Relaxed structures: Cu2SeBr2

In Cu2SeBr2, every Br atom was replaced by Cl or I. Each began in the structure of Cu2SeBr2, and the atoms and the lattice relaxed within its symmetry.

Cu2SeBr2 (Pmmm), unstable to distortion according to a learned potential, relaxed in LDA (SIESTA) (doubtful: it relaxed to a cell whose proportions differ from the given one's by over 8%):
{"group": "Pmmm", "cell": {"a": 3.453, "b": 3.561, "c": 9.68}, "sites": [["Br", "2q", 0, 0, 0.1738], ["Cu", "2r", 0, 0.5, 0.3295], ["Se", "1h", 0.5, 0.5, 0.5]]}

Cu2SeCl2 (Pmmm), unstable to distortion according to a learned potential, relaxed in r2SCAN+D3(BJ) (VASP):
{"group": "Pmmm", "cell": {"a": 3.522, "b": 3.591, "c": 9.084}, "sites": [["Cl", "2q", 0, 0, 0.1837], ["Cu", "2r", 0, 0.5, 0.3237], ["Se", "1h", 0.5, 0.5, 0.5]]}

Cu2SeCl2 (Pmmm), unstable to distortion according to a learned potential, relaxed in LDA (SIESTA):
{"group": "Pmmm", "cell": {"a": 3.37, "b": 3.469, "c": 9.188}, "sites": [["Cl", "2q", 0, 0, 0.1693], ["Cu", "2r", 0, 0.5, 0.3133], ["Se", "1h", 0.5, 0.5, 0.5]]}

Cu2SeI2 (Pmmm), unstable to distortion according to a learned potential, relaxed in r2SCAN+D3(BJ) (VASP):
{"group": "Pmmm", "cell": {"a": 3.923, "b": 3.961, "c": 9.768}, "sites": [["Cu", "2r", 0, 0.5, 0.3645], ["I", "2q", 0, 0, 0.2033], ["Se", "1h", 0.5, 0.5, 0.5]]}

Cu2SeI2 (Pmmm), unstable to distortion according to a learned potential, relaxed in LDA (SIESTA):
{"group": "Pmmm", "cell": {"a": 3.842, "b": 3.878, "c": 9.721}, "sites": [["Cu", "2r", 0, 0.5, 0.3584], ["I", "2q", 0, 0, 0.1926], ["Se", "1h", 0.5, 0.5, 0.5]]}

Cu2SeI2 (Pmmm), held on the lattice of Cu2SeBr2, relaxed in rev-vdW-DF2 (VASP):
{"group": "Pmmm", "cell": {"a": 3.705, "b": 3.759, "c": 9.374}, "sites": [["Cu", "2r", 0, 0.5, 0.3504], ["I", "2q", 0, 0, 0.1768], ["Se", "1h", 0.5, 0.5, 0.5]]}

Cu2SeI2 (Pmmm), held on the lattice of Cu2SeBr2, relaxed in r2SCAN+D3(BJ) (VASP):
{"group": "Pmmm", "cell": {"a": 3.739, "b": 3.827, "c": 9.219}, "sites": [["Cu", "2s", 0.5, 0, 0.3587], ["I", "2q", 0, 0, 0.1828], ["Se", "1h", 0.5, 0.5, 0.5]]}

Cu2SeI2 (Pmmm), held on the lattice of Cu2SeBr2, relaxed in LDA (SIESTA) (doubtful: it relaxed to a cell whose proportions differ from the given one's by over 8%):
{"group": "Pmmm", "cell": {"a": 3.459, "b": 3.565, "c": 9.665}, "sites": [["Cu", "2r", 0, 0.5, 0.3437], ["I", "2q", 0, 0, 0.1686], ["Se", "1h", 0.5, 0.5, 0.5]]}
